Relaxed structures from a DFT study of Zr at the coincidence interface of Cu(111) with Si-terminated 3C-SiC(111)

They can include metastable forms and reference structures, such as a clean host or a free molecule. Learned potentials proposed many of the starting structures, and made any amorphous part.

A periodic cell (Cu107Zr), relaxed in r2SCAN:
108
Lattice="10.727 0 0 0 10.727 0 0 0 10.727" pbc="T T T"
Cu 3.586 0 0.001
Zr 7.151 0 0
Cu 10.715 -0.001 -0.001
Cu 1.787 1.786 0
Cu 5.287 1.861 0.002
Cu 9.014 1.862 0.001
Cu 0.029 3.607 0
Cu 3.544 3.606 0.001
Cu 7.151 3.561 0.001
Cu 1.787 5.363 0
Cu 5.366 5.363 0.001
Cu 8.935 5.364 -0.001
Cu 3.545 7.119 0
Cu 7.151 7.165 -0.001
Cu 1.788 8.94 0
Cu 5.288 8.865 -0.001
Cu 1.785 -0.001 1.787
Cu 0.018 1.802 1.801
Cu 3.555 1.8 1.802
Cu 1.788 3.583 1.796
Cu 5.349 3.594 1.803
Cu 8.95 3.597 1.8
Cu 0.005 5.364 1.796
Cu 3.568 5.364 1.796
Cu 7.15 5.363 1.784
Cu 1.786 7.145 1.795
Cu 5.351 7.133 1.802
Cu 8.95 7.131 1.801
Cu 0.018 8.925 1.801
Cu 3.555 8.925 1.801
Cu 9.013 0 1.862
Cu 7.151 1.86 1.863
Cu 7.15 8.866 1.863
Cu 5.29 10.726 1.862
Cu 0.03 -0.001 3.607
Cu 3.543 -0.001 3.607
Cu 1.786 1.795 3.583
Cu 5.35 1.8 3.596
Cu 8.951 1.802 3.595
Cu 0.005 3.583 3.582
Cu 3.568 3.582 3.582
Cu 7.151 3.607 3.606
Cu 1.787 5.364 3.581
Cu 5.356 5.363 3.583
Cu 8.946 5.364 3.583
Cu 0.005 7.144 3.582
Cu 3.57 7.144 3.583
Cu 7.15 7.12 3.607
Cu 1.788 8.93 3.583
Cu 5.35 8.926 3.596
Cu 8.95 8.926 3.595
Cu 7.151 10.726 3.564
Cu 1.787 0 5.364
Cu 5.364 0 5.365
Cu 8.938 0 5.362
Cu 0.005 1.795 5.362
Cu 3.568 1.797 5.364
Cu 7.151 1.787 5.363
Cu 1.786 3.582 5.363
Cu 5.357 3.582 5.364
Cu 8.947 3.584 5.364
Cu 0.005 5.365 5.363
Cu 3.569 5.362 5.364
Cu 7.151 5.363 5.364
Cu 1.789 7.144 5.364
Cu 5.355 7.143 5.363
Cu 8.945 7.145 5.364
Cu 0.006 8.93 5.363
Cu 3.57 8.931 5.365
Cu 7.151 8.939 5.365
Cu 0.031 0 7.12
Cu 3.544 0 7.12
Cu 1.786 1.797 7.144
Cu 5.351 1.8 7.132
Cu 8.951 1.801 7.131
Cu 0.005 3.583 7.144
Cu 3.569 3.582 7.145
Cu 7.152 3.606 7.12
Cu 1.788 5.362 7.146
Cu 5.355 5.363 7.144
Cu 8.945 5.364 7.145
Cu 0.007 7.144 7.145
Cu 3.57 7.143 7.145
Cu 7.15 7.119 7.121
Cu 1.788 8.931 7.144
Cu 5.351 8.925 7.133
Cu 8.952 8.926 7.131
Cu 7.15 0.001 7.163
Cu 1.79 0 8.94
Cu 5.289 -0.001 8.865
Cu 9.012 0.001 8.865
Cu 0.019 1.801 8.927
Cu 3.557 1.801 8.926
Cu 7.151 1.861 8.864
Cu 1.788 3.582 8.932
Cu 5.351 3.596 8.926
Cu 8.951 3.594 8.925
Cu 0.006 5.362 8.931
Cu 3.569 5.363 8.932
Cu 7.152 5.363 8.943
Cu 1.787 7.143 8.931
Cu 5.352 7.13 8.927
Cu 8.952 7.133 8.924
Cu 0.019 8.927 8.925
Cu 3.556 8.924 8.926
Cu 7.15 8.866 8.864
Cu 0.03 7.12 10.726
Cu 9.014 8.865 10.725

A periodic cell (Cu108Zr), relaxed in r2SCAN:
109
Lattice="10.727 0 0 0 10.727 0 0 0 10.727" pbc="T T T"
Cu 3.557 0.008 0.011
Cu 7.163 0.001 -0.001
Cu 5.35 1.789 0
Cu 8.952 1.785 0.012
Cu 0.007 3.562 0.011
Cu 1.786 5.354 0
Cu 10.725 7.16 0.001
Cu 1.774 8.956 0.007
Cu 3.756 3.757 0.057
Cu 8.76 8.754 0.054
Zr 0.893 0.885 0.906
Cu 8.752 3.758 1.734
Cu 3.758 8.752 1.73
Cu 5.35 -0.001 1.789
Cu 8.952 0.011 1.78
Cu 3.558 1.779 1.781
Cu 7.157 1.79 1.79
Cu 1.779 3.561 1.782
Cu 5.398 3.587 1.823
Cu 3.581 5.405 1.824
Cu 7.103 5.41 1.804
Cu 10.724 5.352 1.79
Cu 5.409 7.105 1.802
Cu 8.927 7.114 1.824
Cu 1.785 7.165 1.788
Cu 7.112 8.932 1.821
Cu 0.005 8.956 1.779
Cu 10.291 2.233 2.226
Cu 2.231 10.285 2.231
Cu 0.008 0.009 3.561
Cu 1.779 1.779 3.563
Cu 5.399 1.825 3.587
Cu 3.567 3.574 3.573
Cu 7.138 3.603 3.604
Cu 1.82 5.406 3.584
Cu 5.359 5.364 3.599
Cu 8.911 5.374 3.604
Cu 3.598 7.143 3.603
Cu 10.687 7.114 3.585
Cu 7.15 7.154 3.598
Cu 5.371 8.914 3.602
Cu 8.942 8.947 3.573
Cu 7.109 10.694 3.585
Cu 3.759 0.06 3.763
Cu 8.754 1.734 3.755
Cu 0.056 3.761 3.763
Cu 1.726 8.755 3.762
Cu 1.785 -0.001 5.353
Cu 3.581 1.825 5.405
Cu 7.103 1.802 5.411
Cu 10.724 1.79 5.353
Cu 1.82 3.587 5.404
Cu 5.36 3.598 5.365
Cu 8.911 3.603 5.375
Cu 3.594 5.365 5.364
Cu 7.138 5.375 5.374
Cu 10.711 5.412 5.413
Cu 1.797 7.106 5.414
Cu 5.37 7.146 5.375
Cu 8.916 7.154 5.364
Cu 3.597 8.915 5.375
Cu 7.15 8.919 5.364
Cu 10.688 8.931 5.404
Cu 5.407 10.713 5.413
Cu 8.928 10.694 5.403
Cu 5.405 1.801 7.109
Cu 8.93 1.824 7.114
Cu 3.599 3.604 7.143
Cu 10.689 3.584 7.112
Cu 1.799 5.41 7.109
Cu 5.37 5.376 7.142
Cu 7.139 7.143 7.143
Cu 10.71 7.107 7.109
Cu 1.816 8.932 7.116
Cu 8.91 8.915 7.143
Cu 3.579 10.694 7.114
Cu 7.102 10.716 7.107
Cu 10.724 0.001 7.164
Cu 1.784 1.79 7.16
Cu 7.149 3.597 7.153
Cu 8.915 5.364 7.153
Cu 3.593 7.154 7.154
Cu 5.359 8.919 7.153
Cu 8.754 0.058 8.753
Cu 3.748 1.736 8.759
Cu 1.73 3.754 8.758
Cu 0.048 8.759 8.763
Cu 7.112 1.824 8.931
Cu 5.37 3.603 8.913
Cu 8.942 3.573 8.945
Cu 3.598 5.373 8.914
Cu 7.149 5.363 8.919
Cu 10.691 5.4 8.931
Cu 1.819 7.115 8.931
Cu 8.91 7.139 8.914
Cu 5.36 7.153 8.919
Cu 3.568 8.947 8.944
Cu 7.14 8.915 8.914
Cu 5.398 10.694 8.932
Cu 1.773 0.012 8.956
Cu 0.007 1.783 8.956
Cu 2.217 2.225 10.299
Cu 10.281 10.301 10.29
Cu 7.108 3.585 10.692
Cu 5.406 5.41 10.715
Cu 8.928 5.401 10.693
Cu 3.581 7.114 10.69
Cu 7.104 7.106 10.715
Cu 5.401 8.932 10.691

A periodic cell (C36Cu90Si36Zr), relaxed in r2SCAN with the first 31 atoms held:
163
Lattice="8.8487 2.1895 0 -6.3205 6.5684 0 0 0 24.6907" pbc="T T T"
Si -6.311 6.565 21.035
Si -2.102 2.193 21.056
Si 0.854 2.906 21.062
Si 3.801 3.646 21.059
Si -4.214 4.379 21.062
Si -1.255 5.106 21.078
Si 1.691 5.828 21.056
Si -3.354 7.295 21.056
Si -0.404 8.031 21.062
C 4.23 1.941 21.624
C 2.111 4.128 21.624
C 5.064 4.869 21.624
C 1.278 1.195 21.674
C 7.186 2.686 21.674
C -0.829 3.401 21.689
C -2.945 5.589 21.689
C 0.008 6.327 21.689
C 2.941 7.057 21.674
Cu 1.317 2.078 23.549
Cu -1.25 2.238 23.498
Cu 6.401 2.279 23.549
Cu -0.014 4.308 23.487
Cu -2.566 4.429 23.487
Cu -3.741 6.535 23.498
Cu 1.226 6.544 23.498
Cu -6.311 6.565 23.499
Cu -1.185 6.579 23.487
Cu 3.686 6.581 23.549
Cu 3.895 2.175 23.578
Cu 2.481 4.3 23.578
Cu 5.029 4.463 23.578
Cu 0.023 1.432 0.898
Cu 2.586 1.441 0.903
Cu 5.13 1.439 0.895
Cu -1.248 3.632 0.872
Cu 1.286 3.602 0.896
Cu 3.831 3.629 0.915
Cu 6.352 3.643 0.901
Cu -5.013 5.836 0.895
Cu -2.476 5.837 0.868
Cu 0.048 5.795 0.873
Cu 2.558 5.8 0.906
Cu 5.082 5.847 0.902
Cu 1.318 7.995 0.893
Cu -2.46 2.884 2.948
Cu 0.064 2.88 2.946
Cu -1.195 5.071 2.936
Cu -2.443 7.261 2.946
Cu 0.085 7.254 2.949
Cu 1.339 0.694 2.958
Cu 2.599 2.88 2.964
Cu 5.134 2.882 2.961
Cu 7.658 2.878 2.958
Cu -3.718 5.083 2.951
Cu 1.335 5.064 2.957
Cu 3.864 5.076 2.968
Cu 2.605 7.261 2.956
Cu -1.154 2.139 5.004
Cu 1.366 2.131 5.01
Cu 3.902 2.134 5.001
Cu 6.431 2.132 5.011
Cu -2.426 4.317 5.002
Cu 0.097 4.324 5.007
Cu 2.631 4.318 5.015
Cu 5.16 4.326 5.012
Cu -6.213 6.512 5.013
Cu -3.678 6.517 5.006
Cu -1.15 6.511 5.005
Cu 1.376 6.506 5.016
Cu 3.898 6.518 5.017
Cu 6.468 3.588 7.047
Cu -2.383 5.751 7.047
Cu 0.143 1.384 7.068
Cu 2.677 1.389 7.059
Cu 5.199 1.39 7.062
Cu -1.133 3.575 7.072
Cu 1.389 3.572 7.062
Cu 3.929 3.571 7.07
Cu -4.91 5.772 7.063
Cu 0.14 5.765 7.081
Cu 2.668 5.753 7.077
Cu 5.183 5.761 7.084
Cu 1.404 7.949 7.065
Cu 1.456 0.658 9.125
Cu -2.374 2.845 9.142
Cu 0.143 2.82 9.129
Cu 2.682 2.837 9.127
Cu 5.26 2.849 9.108
Cu 7.758 2.83 9.102
Cu -3.618 5.021 9.118
Cu -1.085 5.001 9.14
Cu 1.429 5.002 9.135
Cu -2.341 7.173 9.098
Cu 0.168 7.208 9.144
Cu 2.712 7.203 9.099
Cu 3.958 4.989 9.169
Cu -6.116 6.474 11.132
Cu 6.629 2.038 11.23
Cu -1.144 2.074 11.203
Cu 1.349 2.106 11.224
Cu -0.972 6.333 11.247
Cu -3.643 6.425 11.213
Cu 1.518 6.44 11.164
Cu 4.023 6.48 11.178
Cu 0.223 4.216 11.261
Cu -2.302 4.329 11.252
Cu 2.713 4.339 11.315
Cu 5.307 4.376 11.323
Zr 4.041 2.045 11.393
Si -1.284 5.121 13.442
Si 8.812 2.2 13.457
Si 0.839 2.941 13.455
Si 3.762 3.755 13.506
Si -4.213 4.404 13.464
Si 6.723 4.384 13.456
Si 1.673 5.853 13.457
Si -3.458 7.256 13.479
Si -0.406 8.018 13.458
C 4.172 1.968 13.986
C 1.218 1.228 14.134
C 7.139 2.686 14.131
C -0.857 3.417 14.11
C 5.057 4.903 14.15
C -2.957 5.599 14.148
C -0.015 6.327 14.123
C 2.938 7.07 14.118
C 2.075 4.166 14.156
Si 1.24 1.224 16.015
Si 4.194 1.959 15.971
Si 7.152 2.682 16.013
Si -0.853 3.415 16.014
Si 2.091 4.155 16.032
Si 5.051 4.885 16.032
Si -2.96 5.601 16.025
Si -0.008 6.331 16.012
Si 2.942 7.065 16.01
C -0.438 1.711 16.642
C 2.519 2.439 16.619
C 5.46 3.166 16.618
C 3.363 5.366 16.649
C -4.645 6.092 16.639
C -1.695 6.831 16.62
C 1.256 7.548 16.635
C -2.532 3.904 16.657
C 0.405 4.631 16.652
Si -0.426 1.707 18.529
Si 2.53 2.433 18.527
Si 5.471 3.164 18.527
Si -2.53 3.899 18.546
Si 0.416 4.624 18.543
Si 3.368 5.358 18.538
Si -4.638 6.085 18.527
Si -1.685 6.823 18.531
Si 1.262 7.544 18.526
C -0.002 0.002 19.146
C 3.79 3.652 19.145
C 5.905 1.465 19.153
C -2.107 2.192 19.152
C 0.842 2.914 19.153
C -4.219 4.388 19.16
C -1.266 5.118 19.17
C 1.68 5.845 19.156
C -3.372 7.296 19.151

A periodic cell (C36Cu90Si36Zr), relaxed in r2SCAN with the first 31 atoms held:
163
Lattice="8.8487 2.1895 0 -6.3205 6.5684 0 0 0 24.6907" pbc="T T T"
Si -6.311 6.565 21.035
Si -2.102 2.193 21.056
Si 0.854 2.906 21.062
Si 3.801 3.646 21.059
Si -4.214 4.379 21.062
Si -1.255 5.106 21.078
Si 1.691 5.828 21.056
Si -3.354 7.295 21.056
Si -0.404 8.031 21.062
C 4.23 1.941 21.624
C 2.111 4.128 21.624
C 5.064 4.869 21.624
C 1.278 1.195 21.674
C 7.186 2.686 21.674
C -0.829 3.401 21.689
C -2.945 5.589 21.689
C 0.008 6.327 21.689
C 2.941 7.057 21.674
Cu 1.317 2.078 23.549
Cu -1.25 2.238 23.498
Cu 6.401 2.279 23.549
Cu -0.014 4.308 23.487
Cu -2.566 4.429 23.487
Cu -3.741 6.535 23.498
Cu 1.226 6.544 23.498
Cu -6.311 6.565 23.499
Cu -1.185 6.579 23.487
Cu 3.686 6.581 23.549
Cu 3.895 2.175 23.578
Cu 2.481 4.3 23.578
Cu 5.029 4.463 23.578
Cu -0.001 1.38 0.896
Cu 2.564 1.385 0.902
Cu 5.105 1.389 0.896
Cu 1.265 3.546 0.895
Cu -1.27 3.583 0.874
Cu 3.81 3.574 0.91
Cu 6.326 3.592 0.91
Cu 0.027 5.744 0.868
Cu 2.54 5.749 0.907
Cu -5.036 5.782 0.897
Cu -2.496 5.784 0.875
Cu 5.061 5.795 0.904
Cu 1.295 7.943 0.894
Cu -1.233 4.971 2.945
Cu 1.288 4.959 2.949
Cu 0.037 7.152 2.947
Cu 1.296 0.591 2.956
Cu -2.501 2.79 2.957
Cu 0.018 2.774 2.95
Cu 2.556 2.774 2.961
Cu 5.088 2.779 2.969
Cu 7.613 2.776 2.959
Cu -3.763 4.983 2.954
Cu 3.822 4.968 2.958
Cu -2.487 7.159 2.953
Cu 2.558 7.158 2.956
Cu -1.229 1.983 5.017
Cu 1.303 1.978 5.005
Cu 3.836 1.98 5.016
Cu 6.359 1.98 5.016
Cu -2.491 4.184 5.016
Cu 0.036 4.164 5.01
Cu 2.566 4.166 5.006
Cu 5.1 4.178 5.014
Cu -3.741 6.366 5.014
Cu -1.215 6.361 5.021
Cu 1.302 6.353 5.006
Cu 3.831 6.352 4.997
Cu 2.57 8.55 5.007
Cu -4.999 5.547 7.025
Cu 0.051 1.183 7.058
Cu 2.587 1.189 7.075
Cu -1.227 3.381 7.074
Cu 1.312 3.358 7.065
Cu 3.849 3.381 7.064
Cu 6.367 3.379 7.078
Cu 0.053 5.548 7.075
Cu 2.572 5.547 7.06
Cu -2.467 5.58 7.105
Cu 5.101 5.573 7.074
Cu 1.316 7.75 7.053
Cu -1.211 7.757 7.091
Cu 1.331 0.34 9.063
Cu 0.034 2.573 9.128
Cu 2.609 2.583 9.14
Cu 5.119 2.594 9.145
Cu 7.644 2.581 9.112
Cu 1.328 4.718 9.139
Cu -3.711 4.778 9.136
Cu 3.848 4.781 9.134
Cu 6.349 4.784 9.139
Cu 0.077 6.935 9.111
Cu 2.593 6.938 9.078
Cu -1.196 4.762 9.165
Cu -2.465 6.985 9.201
Cu 1.376 6.101 11.146
Cu 2.497 8.254 11.138
Cu 6.37 1.738 11.155
Cu -1.35 1.772 11.188
Cu -1.131 6.132 11.232
Cu 3.919 6.226 11.188
Cu -2.412 3.934 11.294
Cu 0.067 3.974 11.286
Cu 2.661 4.024 11.287
Cu 5.073 3.988 11.261
Cu -3.596 6.05 11.29
Zr 1.31 1.636 11.385
Cu 3.965 1.78 11.379
Si -0.027 0.06 13.434
Si -2.096 2.262 13.445
Si -4.201 4.444 13.444
Si 2.992 0.78 13.485
Si 5.901 1.514 13.457
Si 0.806 3.128 13.528
Si 3.789 3.698 13.469
Si -1.268 5.174 13.455
Si 1.711 5.929 13.46
C 1.261 1.336 13.989
C 4.229 2.005 14.144
C 7.159 2.741 14.113
C 5.06 4.923 14.111
C -2.947 5.654 14.136
C 0.01 6.384 14.12
C 2.97 7.139 14.118
C -0.879 3.494 14.172
C 2.129 4.244 14.162
Si 1.267 1.286 15.967
Si 4.227 1.991 16.028
Si 7.164 2.722 16.002
Si -0.852 3.468 16.04
Si 2.121 4.204 16.038
Si 5.061 4.913 16.015
Si -2.943 5.645 16.023
Si 0.008 6.371 16.014
Si 2.959 7.111 16.005
C -0.414 1.75 16.614
C 2.532 2.48 16.623
C 5.487 3.209 16.643
C -4.633 6.151 16.611
C -1.675 6.853 16.649
C 1.272 7.589 16.631
C -2.534 3.943 16.659
C 0.427 4.67 16.656
C 3.384 5.412 16.65
Si -0.411 1.728 18.518
Si 2.534 2.455 18.529
Si 5.487 3.19 18.535
Si -2.528 3.922 18.547
Si 0.428 4.647 18.546
Si 3.379 5.383 18.539
Si -4.629 6.117 18.517
Si -1.673 6.837 18.542
Si 1.271 7.567 18.523
C 0.007 0.024 19.141
C 3.798 3.672 19.144
C 2.957 0.748 19.151
C 5.914 1.484 19.157
C -2.091 2.214 19.151
C 0.848 2.934 19.154
C -4.213 4.416 19.158
C -1.257 5.131 19.176
C 1.689 5.867 19.157

A periodic cell (C36Cu90Si36Zr), relaxed in r2SCAN with the first 31 atoms held:
163
Lattice="8.8487 2.1895 0 -6.3205 6.5684 0 0 0 24.6907" pbc="T T T"
Si -6.311 6.565 21.035
Si -2.102 2.193 21.056
Si 0.854 2.906 21.062
Si 3.801 3.646 21.059
Si -4.214 4.379 21.062
Si -1.255 5.106 21.078
Si 1.691 5.828 21.056
Si -3.354 7.295 21.056
Si -0.404 8.031 21.062
C 4.23 1.941 21.624
C 2.111 4.128 21.624
C 5.064 4.869 21.624
C 1.278 1.195 21.674
C 7.186 2.686 21.674
C -0.829 3.401 21.689
C -2.945 5.589 21.689
C 0.008 6.327 21.689
C 2.941 7.057 21.674
Cu 1.317 2.078 23.549
Cu -1.25 2.238 23.498
Cu 6.401 2.279 23.549
Cu -0.014 4.308 23.487
Cu -2.566 4.429 23.487
Cu -3.741 6.535 23.498
Cu 1.226 6.544 23.498
Cu -6.311 6.565 23.499
Cu -1.185 6.579 23.487
Cu 3.686 6.581 23.549
Cu 3.895 2.175 23.578
Cu 2.481 4.3 23.578
Cu 5.029 4.463 23.578
Cu -0.075 1.388 0.888
Cu 2.493 1.391 0.908
Cu 5.034 1.39 0.9
Cu -1.342 3.587 0.872
Cu 1.196 3.554 0.893
Cu 3.738 3.586 0.916
Cu 6.252 3.599 0.908
Cu -0.042 5.749 0.867
Cu -5.106 5.789 0.901
Cu -2.566 5.791 0.875
Cu 2.469 5.755 0.899
Cu 4.985 5.803 0.904
Cu 1.221 7.95 0.896
Cu -0.118 2.786 2.944
Cu -1.372 4.982 2.939
Cu 1.154 4.972 2.947
Cu -0.102 7.16 2.946
Cu 2.421 7.167 2.948
Cu 1.15 0.609 2.955
Cu -2.644 2.801 2.958
Cu 2.419 2.789 2.968
Cu 4.949 2.793 2.965
Cu 7.473 2.79 2.954
Cu -3.897 4.999 2.958
Cu 3.681 4.988 2.97
Cu -2.628 7.175 2.96
Cu -1.434 2 5.004
Cu 1.1 2.002 5.015
Cu 3.635 2.006 5.026
Cu 6.156 1.996 5.005
Cu -2.693 4.198 5.016
Cu -0.164 4.181 4.999
Cu 2.364 4.19 5.016
Cu 4.884 4.197 5.019
Cu -3.959 6.399 5.014
Cu -1.425 6.376 5.01
Cu 1.1 6.369 5.002
Cu 3.631 6.391 5.013
Cu 2.363 8.558 4.998
Cu -0.22 1.191 7.03
Cu 1.04 7.762 7.049
Cu 2.318 1.231 7.101
Cu 4.844 1.206 7.076
Cu -1.484 3.396 7.062
Cu 1.05 3.394 7.076
Cu 3.569 3.41 7.096
Cu 6.094 3.402 7.053
Cu -5.275 5.604 7.069
Cu -2.759 5.608 7.065
Cu -0.219 5.568 7.056
Cu 2.314 5.593 7.065
Cu 4.831 5.601 7.082
Cu 1.013 0.44 9.125
Cu -0.274 2.554 9.083
Cu 4.787 2.603 9.122
Cu 7.299 2.582 9.073
Cu -4.086 4.832 9.136
Cu -1.576 4.8 9.108
Cu 1.002 4.781 9.138
Cu 6.038 4.806 9.124
Cu -0.265 6.934 9.116
Cu 2.262 7.004 9.113
Cu 2.25 2.637 9.21
Cu 3.517 4.825 9.157
Cu -2.785 7.005 9.164
Cu 5.984 1.72 11.131
Cu 7.122 3.885 11.15
Cu 2.235 8.467 11.139
Cu -3.049 3.986 11.211
Cu 4.682 3.952 11.201
Cu 1.008 6.233 11.198
Cu 1.015 1.746 11.32
Cu 3.482 1.803 11.284
Cu -4.089 6.195 11.27
Cu -1.624 6.2 11.253
Cu 3.42 6.251 11.264
Zr -0.433 3.893 11.383
Cu 2.273 4.025 11.396
Si 0.055 0.049 13.446
Si -2.048 2.257 13.424
Si -4.155 4.432 13.438
Si 2.991 0.77 13.461
Si 5.965 1.528 13.456
Si 0.978 2.942 13.523
Si 3.867 3.693 13.463
Si -1.251 5.287 13.519
Si 1.727 5.871 13.462
C -0.76 3.511 14.004
C 1.318 1.244 14.149
C 4.268 1.988 14.12
C 7.227 2.75 14.108
C 5.127 4.922 14.109
C 2.999 7.096 14.103
C 2.195 4.186 14.155
C -2.932 5.657 14.163
C 0.067 6.413 14.163
Si 1.309 1.249 16.029
Si 4.257 1.981 16.016
Si 7.208 2.724 15.999
Si -0.787 3.467 15.977
Si 2.168 4.173 16.036
Si 5.106 4.903 16.004
Si -2.918 5.642 16.035
Si 0.052 6.382 16.034
Si 2.993 7.091 16.006
C -0.382 1.759 16.613
C 2.572 2.463 16.648
C 5.522 3.199 16.633
C -2.475 3.93 16.622
C 0.469 4.664 16.633
C 3.423 5.393 16.643
C 1.314 7.592 16.642
C -4.603 6.115 16.651
C -1.643 6.848 16.654
Si -0.395 1.733 18.519
Si 2.56 2.45 18.54
Si 5.507 3.184 18.53
Si -2.495 3.914 18.532
Si 0.449 4.639 18.537
Si 3.402 5.373 18.536
Si -4.609 6.101 18.535
Si -1.654 6.833 18.545
Si 1.295 7.568 18.529
C 0.025 0.026 19.146
C 3.82 3.667 19.148
C 2.975 0.74 19.158
C 5.933 1.48 19.158
C -2.075 2.21 19.15
C 0.868 2.931 19.154
C -4.186 4.401 19.155
C -1.236 5.126 19.169
C 1.709 5.862 19.15

A periodic cell (C36Cu90Si36Zr), relaxed in r2SCAN with the first 31 atoms held:
163
Lattice="8.8487 2.1895 0 -6.3205 6.5684 0 0 0 24.6907" pbc="T T T"
Si -6.311 6.565 21.035
Si -2.102 2.193 21.056
Si 0.854 2.906 21.062
Si 3.801 3.646 21.059
Si -4.214 4.379 21.062
Si -1.255 5.106 21.078
Si 1.691 5.828 21.056
Si -3.354 7.295 21.056
Si -0.404 8.031 21.062
C 4.23 1.941 21.624
C 2.111 4.128 21.624
C 5.064 4.869 21.624
C 1.278 1.195 21.674
C 7.186 2.686 21.674
C -0.829 3.401 21.689
C -2.945 5.589 21.689
C 0.008 6.327 21.689
C 2.941 7.057 21.674
Cu 1.317 2.078 23.549
Cu -1.25 2.238 23.498
Cu 6.401 2.279 23.549
Cu -0.014 4.308 23.487
Cu -2.566 4.429 23.487
Cu -3.741 6.535 23.498
Cu 1.226 6.544 23.498
Cu -6.311 6.565 23.499
Cu -1.185 6.579 23.487
Cu 3.686 6.581 23.549
Cu 3.895 2.175 23.578
Cu 2.481 4.3 23.578
Cu 5.029 4.463 23.578
Cu -0.114 1.432 0.893
Cu 2.454 1.438 0.908
Cu 4.996 1.435 0.904
Cu -1.38 3.63 0.869
Cu 1.154 3.602 0.886
Cu 3.699 3.628 0.918
Cu 6.213 3.641 0.909
Cu -5.146 5.833 0.898
Cu -2.607 5.833 0.876
Cu -0.084 5.795 0.871
Cu 2.426 5.806 0.901
Cu 4.946 5.849 0.901
Cu 1.181 7.994 0.899
Cu -0.198 2.877 2.947
Cu -1.454 5.067 2.941
Cu 1.072 5.06 2.946
Cu 1.074 0.691 2.954
Cu -2.722 2.89 2.954
Cu 2.333 2.881 2.956
Cu 4.871 2.881 2.971
Cu 7.393 2.877 2.958
Cu -3.981 5.083 2.96
Cu 3.601 5.077 2.968
Cu -0.18 7.248 2.953
Cu -2.707 7.261 2.956
Cu 2.342 7.26 2.961
Cu -1.552 2.134 5.007
Cu 0.98 2.126 5.007
Cu 3.503 2.145 5
Cu 6.042 2.125 5.009
Cu 8.566 2.131 5.017
Cu -2.818 4.327 5.021
Cu -0.289 4.315 5.008
Cu 2.243 4.323 5.01
Cu 4.774 4.33 5.017
Cu -4.068 6.519 5.018
Cu -1.545 6.505 5.013
Cu 0.984 6.499 5.007
Cu 3.508 6.52 5.02
Cu 4.666 1.396 7.033
Cu -0.382 1.38 7.063
Cu 2.159 1.395 7.077
Cu -1.65 3.572 7.073
Cu 0.888 3.558 7.057
Cu 3.412 3.591 7.079
Cu 5.945 3.569 7.057
Cu -0.374 5.747 7.069
Cu -5.425 5.775 7.077
Cu -2.902 5.765 7.099
Cu 2.151 5.761 7.077
Cu 4.667 5.774 7.086
Cu 0.892 7.936 7.055
Cu 0.813 0.667 9.12
Cu -0.48 2.81 9.11
Cu 4.584 2.837 9.109
Cu 7.117 2.793 9.107
Cu 0.8 4.972 9.132
Cu 5.828 5.006 9.11
Cu -3 7.22 9.145
Cu -0.51 7.209 9.061
Cu 2.072 7.199 9.14
Cu 2.079 2.844 9.15
Cu -4.263 5.035 9.16
Cu -1.725 5.003 9.171
Cu 3.3 5.037 9.181
Cu -1.86 2.032 11.133
Cu 5.701 2.139 11.168
Cu 0.721 2.155 11.186
Cu 8.351 2.156 11.163
Cu -3.154 4.189 11.212
Cu 4.449 4.231 11.222
Cu 3.233 2.029 11.267
Cu -0.658 4.153 11.272
Cu -2.031 6.395 11.253
Cu -4.42 6.479 11.261
Cu 3.267 6.46 11.335
Cu 2.005 4.21 11.414
Zr 0.546 6.468 11.381
Si -1.164 5.121 13.441
Si -3.282 7.295 13.434
Si 5.991 1.536 13.468
Si -2.007 2.208 13.456
Si 0.928 2.928 13.464
Si 3.889 3.615 13.471
Si -4.091 4.373 13.453
Si -6.232 6.547 13.452
Si 1.913 5.788 13.553
C 0.155 6.346 14.001
C 1.349 1.213 14.104
C 4.302 1.928 14.137
C 7.268 2.703 14.138
C -0.75 3.426 14.125
C 5.148 4.855 14.121
C -2.839 5.603 14.114
C 2.221 4.09 14.173
C 3.095 7.063 14.163
Si 1.336 1.217 16.007
Si 4.287 1.942 16.022
Si 7.242 2.691 16.015
Si -0.772 3.413 16.013
Si 2.19 4.119 16.049
Si 5.129 4.861 16.017
Si -2.867 5.596 16.008
Si 0.098 6.334 15.976
Si 3.047 7.056 16.035
C -0.347 1.712 16.64
C 5.549 3.16 16.643
C -2.46 3.894 16.641
C 0.493 4.632 16.627
C -4.551 6.089 16.642
C -1.593 6.805 16.62
C 1.344 7.546 16.62
C 2.6 2.418 16.655
C 3.444 5.349 16.654
Si -0.374 1.706 18.527
Si 2.576 2.424 18.542
Si 5.524 3.163 18.535
Si -2.485 3.893 18.538
Si 0.465 4.624 18.535
Si 3.417 5.349 18.543
Si -4.583 6.083 18.53
Si -1.627 6.807 18.531
Si 1.31 7.54 18.521
C -6.278 6.568 19.141
C -2.06 2.19 19.154
C 0.883 2.915 19.155
C 3.835 3.645 19.152
C -4.176 4.383 19.159
C -1.222 5.106 19.168
C 1.723 5.842 19.152
C -3.321 7.288 19.154
C -0.37 8.027 19.154
